Relaxed structures from a DFT study of CH3CH2CH3 adsorbed on Co/Si-terminated CoSi(100)

They can include metastable forms and reference structures, such as a clean host or a free molecule. Learned potentials proposed many of the starting structures, and made any amorphous part.

A slab (C3Co48H8Si48), relaxed in rev-vdW-DF2 with the first 48 atoms held:
107
Lattice="12.4992 0 0 -3.1248 9.3744 0 0 0 25" pbc="T T F"
Co 0 2.219 6
Co 6.25 2.219 6
Co 3.125 5.344 6
Co 9.374 5.344 6
Co 0 8.469 6
Co 6.25 8.469 6
Si 0.983 0 6.055
Si 7.232 0 6.055
Si 4.107 3.125 6.055
Si 10.357 3.125 6.055
Si 0.983 6.25 6.055
Si 7.232 6.25 6.055
Si 4.687 0.58 6.874
Si 10.937 0.58 6.874
Co 2.468 1.562 6.929
Co 8.718 1.562 6.929
Si 1.562 3.704 6.874
Si 7.812 3.704 6.874
Co -0.657 4.687 6.929
Co 5.593 4.687 6.929
Si -1.562 6.829 6.874
Si 4.687 6.829 6.874
Co 2.468 7.812 6.929
Co 8.718 7.812 6.929
Co 4.687 2.468 8.21
Co 10.937 2.468 8.21
Co 1.562 5.593 8.21
Co 7.812 5.593 8.21
Co -1.562 8.718 8.21
Co 4.687 8.718 8.21
Si 0.58 1.562 8.264
Si 6.829 1.562 8.264
Si 3.704 4.687 8.264
Si 9.954 4.687 8.264
Si 0.58 7.812 8.264
Si 6.829 7.812 8.264
Co 5.344 0 9.139
Co 11.594 0 9.139
Si 3.125 0.983 9.084
Si 9.374 0.983 9.084
Co 2.219 3.125 9.139
Co 8.469 3.125 9.139
Si 0 4.107 9.084
Si 6.25 4.107 9.084
Co -0.906 6.25 9.139
Co 5.344 6.25 9.139
Si 3.125 7.232 9.084
Si 9.374 7.232 9.084
Co 0.015 2.215 10.424
Co 6.263 2.216 10.428
Co 3.136 5.341 10.426
Co 9.386 5.339 10.425
Co 0.012 8.465 10.427
Co 6.262 8.471 10.427
Si 7.233 0 10.495
Si 4.108 3.122 10.491
Si 10.36 3.123 10.488
Si 0.983 6.248 10.493
Si 7.233 6.249 10.489
Si -2.14 9.371 10.493
Si 4.694 0.569 11.306
Si 10.95 0.569 11.301
Co 2.487 1.535 11.313
Co 8.733 1.544 11.325
Si 1.57 3.694 11.303
Si 7.822 3.695 11.309
Co -0.638 4.66 11.308
Co 5.606 4.664 11.305
Si -1.557 6.818 11.304
Si 4.692 6.822 11.304
Co 2.485 7.786 11.314
Co 8.734 7.784 11.312
Co 4.734 2.491 12.611
Co 10.989 2.487 12.602
Co 1.608 5.614 12.612
Co 7.855 5.613 12.606
Co -1.517 8.735 12.612
Co 4.734 8.739 12.614
Si 0.612 1.543 12.842
Si 6.855 1.54 12.839
Si 3.731 4.672 12.837
Si 9.977 4.661 12.822
Si 0.607 7.79 12.843
Si 6.861 7.79 12.843
Co 2.215 3.072 13.408
Co 8.466 3.059 13.44
Co -0.918 6.191 13.408
Co 5.336 6.198 13.41
Co 2.21 9.322 13.412
Co 8.468 9.321 13.407
Si 3.222 0.946 13.478
Si 9.484 0.933 13.465
Si 0.099 4.068 13.469
Si 6.334 4.076 13.453
Si 3.221 7.196 13.479
Si 9.469 7.192 13.476
H 8.652 3.273 15.289
H 10.536 4.693 16.184
H 10.908 2.957 16.311
H 8.043 5.474 16.337
C 8.781 3.431 16.406
H 6.773 4.261 16.617
C 10.242 3.752 16.677
H 8.503 2.459 16.844
C 7.817 4.523 16.844
H 10.414 3.872 17.759
H 7.896 4.69 17.93

A slab (C3Co48H8Si48), relaxed in rev-vdW-DF2 with the first 48 atoms held:
107
Lattice="12.4992 0 0 -3.1248 9.3744 0 0 0 25" pbc="T T F"
Co 0 2.219 6
Co 6.25 2.219 6
Co 3.125 5.344 6
Co 9.374 5.344 6
Co 0 8.469 6
Co 6.25 8.469 6
Si 0.983 0 6.055
Si 7.232 0 6.055
Si 4.107 3.125 6.055
Si 10.357 3.125 6.055
Si 0.983 6.25 6.055
Si 7.232 6.25 6.055
Si 4.687 0.58 6.874
Si 10.937 0.58 6.874
Co 2.468 1.562 6.929
Co 8.718 1.562 6.929
Si 1.562 3.704 6.874
Si 7.812 3.704 6.874
Co -0.657 4.687 6.929
Co 5.593 4.687 6.929
Si -1.562 6.829 6.874
Si 4.687 6.829 6.874
Co 2.468 7.812 6.929
Co 8.718 7.812 6.929
Co 4.687 2.468 8.21
Co 10.937 2.468 8.21
Co 1.562 5.593 8.21
Co 7.812 5.593 8.21
Co -1.562 8.718 8.21
Co 4.687 8.718 8.21
Si 0.58 1.562 8.264
Si 6.829 1.562 8.264
Si 3.704 4.687 8.264
Si 9.954 4.687 8.264
Si 0.58 7.812 8.264
Si 6.829 7.812 8.264
Co 5.344 0 9.139
Co 11.594 0 9.139
Si 3.125 0.983 9.084
Si 9.374 0.983 9.084
Co 2.219 3.125 9.139
Co 8.469 3.125 9.139
Si 0 4.107 9.084
Si 6.25 4.107 9.084
Co -0.906 6.25 9.139
Co 5.344 6.25 9.139
Si 3.125 7.232 9.084
Si 9.374 7.232 9.084
Co 0.013 2.223 10.428
Co 6.262 2.216 10.427
Co 3.141 5.34 10.423
Co 9.387 5.34 10.427
Co 0.012 8.464 10.425
Co 6.26 8.466 10.426
Si 0.983 -0.001 10.489
Si 4.11 3.122 10.493
Si 10.358 3.126 10.496
Si 0.986 6.248 10.487
Si 7.232 6.246 10.491
Si 4.108 9.373 10.493
Si 4.693 0.568 11.304
Si 10.941 0.573 11.305
Co 2.485 1.533 11.312
Co 8.734 1.537 11.314
Si 1.579 3.693 11.299
Si 7.819 3.694 11.306
Co -0.643 4.673 11.33
Co 5.612 4.661 11.314
Si -1.552 6.819 11.312
Si 4.694 6.819 11.305
Co 2.487 7.785 11.308
Co 8.729 7.789 11.302
Co 4.733 2.486 12.611
Co 10.982 2.49 12.615
Co 1.616 5.611 12.599
Co 7.859 5.617 12.612
Co -1.521 8.734 12.605
Co 4.731 8.739 12.612
Si 0.613 1.537 12.842
Si 6.855 1.541 12.842
Si 3.737 4.669 12.844
Si 9.978 4.665 12.838
Si 0.604 7.783 12.818
Si 6.854 7.798 12.836
Co 2.22 3.069 13.404
Co 8.459 3.073 13.413
Co 5.339 6.198 13.41
Si 9.451 7.204 13.449
Co 2.205 9.316 13.409
Co 8.459 9.325 13.411
Si 3.22 0.94 13.477
Si 9.469 0.947 13.48
Si 0.114 4.05 13.457
Si 6.347 4.072 13.479
Co -0.908 6.175 13.458
Si 3.22 7.195 13.475
H -0.84 5.998 15.268
H -0.428 7.676 15.825
H 1.497 6.109 16.146
C -0.613 6.651 16.177
H 9.764 7.018 16.531
C 0.634 6.069 16.827
H 0.477 5.018 17.115
C -1.859 6.601 17.051
H 10.403 5.567 17.345
H 0.889 6.635 17.736
H -1.704 7.187 17.971

A slab (C3Co48H8Si48), relaxed in rev-vdW-DF2 with the first 48 atoms held:
107
Lattice="12.4992 0 0 -3.1248 9.3744 0 0 0 25" pbc="T T F"
Co 0 2.219 6
Co 6.25 2.219 6
Co 3.125 5.344 6
Co 9.374 5.344 6
Co 0 8.469 6
Co 6.25 8.469 6
Si 0.983 0 6.055
Si 7.232 0 6.055
Si 4.107 3.125 6.055
Si 10.357 3.125 6.055
Si 0.983 6.25 6.055
Si 7.232 6.25 6.055
Si 4.687 0.58 6.874
Si 10.937 0.58 6.874
Co 2.468 1.562 6.929
Co 8.718 1.562 6.929
Si 1.562 3.704 6.874
Si 7.812 3.704 6.874
Co -0.657 4.687 6.929
Co 5.593 4.687 6.929
Si -1.562 6.829 6.874
Si 4.687 6.829 6.874
Co 2.468 7.812 6.929
Co 8.718 7.812 6.929
Co 4.687 2.468 8.21
Co 10.937 2.468 8.21
Co 1.562 5.593 8.21
Co 7.812 5.593 8.21
Co -1.562 8.718 8.21
Co 4.687 8.718 8.21
Si 0.58 1.562 8.264
Si 6.829 1.562 8.264
Si 3.704 4.687 8.264
Si 9.954 4.687 8.264
Si 0.58 7.812 8.264
Si 6.829 7.812 8.264
Co 5.344 0 9.139
Co 11.594 0 9.139
Si 3.125 0.983 9.084
Si 9.374 0.983 9.084
Co 2.219 3.125 9.139
Co 8.469 3.125 9.139
Si 0 4.107 9.084
Si 6.25 4.107 9.084
Co -0.906 6.25 9.139
Co 5.344 6.25 9.139
Si 3.125 7.232 9.084
Si 9.374 7.232 9.084
Co 0.011 2.217 10.426
Co 6.262 2.215 10.425
Co 3.137 5.346 10.427
Co 9.387 5.341 10.427
Co 0.013 8.466 10.428
Co 6.265 8.465 10.424
Si 4.108 3.124 10.489
Si 10.358 3.123 10.493
Si 0.984 6.25 10.496
Si 7.234 6.247 10.493
Si -2.142 9.371 10.492
Si 4.111 9.373 10.488
Si 4.697 0.571 11.31
Si 10.945 0.57 11.304
Co 2.482 1.539 11.306
Co 8.737 1.536 11.308
Si 1.567 3.697 11.305
Si 7.818 3.693 11.304
Co -0.64 4.662 11.314
Co 5.609 4.66 11.312
Si -1.556 6.819 11.306
Si 4.7 6.818 11.301
Co 2.483 7.795 11.326
Co 8.736 7.785 11.313
Co 4.73 2.489 12.605
Co 10.982 2.489 12.612
Co 1.609 5.614 12.614
Co 7.858 5.611 12.612
Co -1.515 8.74 12.611
Co 4.74 8.737 12.6
Si 0.607 1.547 12.837
Si 6.854 1.538 12.821
Si 3.736 4.665 12.843
Si 9.981 4.666 12.843
Si 0.606 7.791 12.841
Si 6.861 7.793 12.842
Co 2.211 3.073 13.411
Co 8.456 3.067 13.409
Co -0.914 6.197 13.412
Co 5.343 6.196 13.407
Co 2.219 9.31 13.442
Co 8.464 9.322 13.409
Si 9.472 0.944 13.471
Si 3.21 0.952 13.457
Si 0.097 4.072 13.479
Si 6.345 4.067 13.475
Si 3.234 7.184 13.465
Si 9.472 7.196 13.478
H 5.605 0.214 15.272
H 7.742 1.087 16.276
H 5.552 2.482 16.348
C 5.715 0.317 16.397
H 4.527 8.686 16.37
H 3.99 1.65 16.525
C 7.196 0.245 16.732
C 5.051 1.619 16.815
H 2.049 8.822 16.804
H 7.346 0.3 17.822
H 5.109 1.745 17.907

A slab (C3Co48H8Si48), relaxed in rev-vdW-DF2 with the first 48 atoms held:
107
Lattice="12.4992 0 0 -3.1248 9.3744 0 0 0 25" pbc="T T F"
Co 0 2.219 6
Co 6.25 2.219 6
Co 3.125 5.344 6
Co 9.374 5.344 6
Co 0 8.469 6
Co 6.25 8.469 6
Si 0.983 0 6.055
Si 7.232 0 6.055
Si 4.107 3.125 6.055
Si 10.357 3.125 6.055
Si 0.983 6.25 6.055
Si 7.232 6.25 6.055
Si 4.687 0.58 6.874
Si 10.937 0.58 6.874
Co 2.468 1.562 6.929
Co 8.718 1.562 6.929
Si 1.562 3.704 6.874
Si 7.812 3.704 6.874
Co -0.657 4.687 6.929
Co 5.593 4.687 6.929
Si -1.562 6.829 6.874
Si 4.687 6.829 6.874
Co 2.468 7.812 6.929
Co 8.718 7.812 6.929
Co 4.687 2.468 8.21
Co 10.937 2.468 8.21
Co 1.562 5.593 8.21
Co 7.812 5.593 8.21
Co -1.562 8.718 8.21
Co 4.687 8.718 8.21
Si 0.58 1.562 8.264
Si 6.829 1.562 8.264
Si 3.704 4.687 8.264
Si 9.954 4.687 8.264
Si 0.58 7.812 8.264
Si 6.829 7.812 8.264
Co 5.344 0 9.139
Co 11.594 0 9.139
Si 3.125 0.983 9.084
Si 9.374 0.983 9.084
Co 2.219 3.125 9.139
Co 8.469 3.125 9.139
Si 0 4.107 9.084
Si 6.25 4.107 9.084
Co -0.906 6.25 9.139
Co 5.344 6.25 9.139
Si 3.125 7.232 9.084
Si 9.374 7.232 9.084
Co 0.013 2.223 10.428
Co 6.262 2.216 10.427
Co 3.141 5.34 10.423
Co 9.387 5.34 10.428
Co 0.012 8.464 10.425
Co 6.261 8.466 10.426
Si 0.983 -0.001 10.489
Si 4.11 3.122 10.493
Si 10.358 3.126 10.496
Si 0.986 6.248 10.487
Si 7.232 6.246 10.491
Si 4.108 9.373 10.493
Si 4.694 0.568 11.304
Si 10.941 0.573 11.305
Co 2.485 1.533 11.312
Co 8.734 1.537 11.314
Si 1.578 3.693 11.299
Si 7.819 3.694 11.306
Co -0.643 4.673 11.329
Co 5.612 4.661 11.314
Si -1.552 6.819 11.313
Si 4.694 6.819 11.305
Co 2.488 7.785 11.307
Co 8.73 7.789 11.303
Co 4.733 2.486 12.611
Co 10.983 2.489 12.615
Co 1.617 5.611 12.599
Co 7.86 5.617 12.612
Co -1.52 8.734 12.605
Co 4.731 8.739 12.612
Si 0.613 1.537 12.842
Si 6.856 1.541 12.842
Si 3.737 4.669 12.844
Si 9.979 4.666 12.839
Si 0.605 7.784 12.816
Si 6.855 7.798 12.836
Co 2.221 3.069 13.404
Co 8.46 3.073 13.413
Co 5.339 6.198 13.41
Co 2.206 9.316 13.409
Co 8.459 9.324 13.411
Si 3.22 0.94 13.477
Si 9.47 0.947 13.48
Si 0.114 4.051 13.457
Si 6.347 4.072 13.479
Co -0.906 6.176 13.459
Si 3.221 7.195 13.475
Si 9.453 7.204 13.451
H -0.833 6.015 15.274
H -0.338 7.675 15.814
H 1.514 6.021 16.137
C -0.569 6.663 16.177
H 9.832 7.137 16.543
C 0.654 6.029 16.823
H 0.449 4.99 17.125
C -1.809 6.681 17.06
H 10.404 5.662 17.363
H 0.943 6.591 17.725
H -1.618 7.265 17.974

A slab (C3Co48H8Si48), relaxed in rev-vdW-DF2 with the first 48 atoms held:
107
Lattice="12.4992 0 0 -3.1248 9.3744 0 0 0 25" pbc="T T F"
Co 0 2.219 6
Co 6.25 2.219 6
Co 3.125 5.344 6
Co 9.374 5.344 6
Co 0 8.469 6
Co 6.25 8.469 6
Si 0.983 0 6.055
Si 7.232 0 6.055
Si 4.107 3.125 6.055
Si 10.357 3.125 6.055
Si 0.983 6.25 6.055
Si 7.232 6.25 6.055
Si 4.687 0.58 6.874
Si 10.937 0.58 6.874
Co 2.468 1.562 6.929
Co 8.718 1.562 6.929
Si 1.562 3.704 6.874
Si 7.812 3.704 6.874
Co -0.657 4.687 6.929
Co 5.593 4.687 6.929
Si -1.562 6.829 6.874
Si 4.687 6.829 6.874
Co 2.468 7.812 6.929
Co 8.718 7.812 6.929
Co 4.687 2.468 8.21
Co 10.937 2.468 8.21
Co 1.562 5.593 8.21
Co 7.812 5.593 8.21
Co -1.562 8.718 8.21
Co 4.687 8.718 8.21
Si 0.58 1.562 8.264
Si 6.829 1.562 8.264
Si 3.704 4.687 8.264
Si 9.954 4.687 8.264
Si 0.58 7.812 8.264
Si 6.829 7.812 8.264
Co 5.344 0 9.139
Co 11.594 0 9.139
Si 3.125 0.983 9.084
Si 9.374 0.983 9.084
Co 2.219 3.125 9.139
Co 8.469 3.125 9.139
Si 0 4.107 9.084
Si 6.25 4.107 9.084
Co -0.906 6.25 9.139
Co 5.344 6.25 9.139
Si 3.125 7.232 9.084
Si 9.374 7.232 9.084
Co 0.013 2.215 10.428
Co 6.265 2.215 10.424
Co 3.137 5.34 10.425
Co 9.385 5.342 10.426
Co 0.012 8.471 10.428
Co 6.262 8.466 10.427
Si 0.984 0 10.495
Si 4.111 3.124 10.489
Si 10.357 3.122 10.491
Si 0.983 6.249 10.489
Si 7.232 6.248 10.494
Si 4.11 9.372 10.493
Si 4.701 0.569 11.3
Si 10.944 0.569 11.306
Co 2.484 1.544 11.324
Co 8.736 1.536 11.314
Si 1.573 3.696 11.308
Si 7.819 3.694 11.305
Co -0.644 4.664 11.304
Co 5.611 4.66 11.31
Si -1.558 6.822 11.305
Si 4.694 6.818 11.304
Co 2.485 7.784 11.312
Co 8.735 7.787 11.314
Co 4.74 2.487 12.603
Co 10.983 2.491 12.611
Co 1.606 5.612 12.606
Co 7.857 5.614 12.612
Co -1.516 8.739 12.615
Co 4.734 8.736 12.611
Si 0.604 1.541 12.836
Si 6.862 1.544 12.842
Si 3.73 4.662 12.829
Si 9.98 4.673 12.837
Si 0.612 7.787 12.843
Si 6.857 7.792 12.842
Co 2.218 3.056 13.435
Co 8.463 3.073 13.409
Co -0.914 6.198 13.411
Co 5.332 6.194 13.409
Co 2.219 9.319 13.406
Co 8.46 9.323 13.413
Si 3.236 0.93 13.461
Si 9.473 0.947 13.479
Si 0.083 4.076 13.452
Si 6.346 4.071 13.476
Si 3.221 7.192 13.475
Si 9.471 7.197 13.481
H 2.407 3.212 15.273
H 1.382 5.254 16.337
H 0.167 2.935 16.435
C 2.312 3.29 16.401
H 3.161 5.3 16.408
H 1.145 1.451 16.528
C 1.092 2.501 16.849
H 3.242 2.819 16.761
C 2.27 4.764 16.77
H 1.006 2.52 17.947
H 2.22 4.884 17.864
